Relaxed structures: Pm-3m ZrRh3(111) on P63/mmc MoS2(0001)

1 cell of ZrRh3(111) on 3 of MoS2(0001), with [1-10] along [1-100]; the film is strained by −0.9% and −0.9% in the plane and +0.7% along its normal. The learned potential PET-MAD placed the film on the substrate, for up to three pairs of terminations. DFT then relaxed up to 6 Å on each side of the interface, with the rest of the substrate held and the rest of the film rigid, and the same atoms of each slab alone.

The strained slab of Pm-3m ZrRh3(111) alone (18 Rh and 6 Zr atoms), relaxed in r2SCAN+rVV10:
24
Lattice="0 5.4989 0 -4.7622 -2.7494 0 0 0 25.6" pbc="T T F"
Zr -3.169 -1.826 7.21
Rh -0.79 -0.441 7.177
Rh -3.16 0.927 7.176
Rh -0.79 2.296 7.16
Rh -3.959 -0.456 9.39
Zr -1.58 0.929 9.393
Rh -3.958 2.308 9.398
Rh -1.589 3.675 9.39
Rh -4.754 -1.82 11.658
Rh -2.373 -0.445 11.658
Zr -4.753 0.932 11.69
Rh -2.373 2.304 11.658
Zr -3.17 -1.825 13.933
Rh -0.789 -0.45 13.933
Rh -3.17 0.925 13.933
Rh -0.789 2.3 13.933
Rh -3.965 -0.447 16.2
Zr -1.585 0.926 16.199
Rh -3.967 2.295 16.201
Rh -1.578 3.674 16.201
Rh -2.369 -0.444 18.417
Zr -4.753 0.922 18.398
Rh -0.003 0.923 18.418
Rh -2.371 2.291 18.418
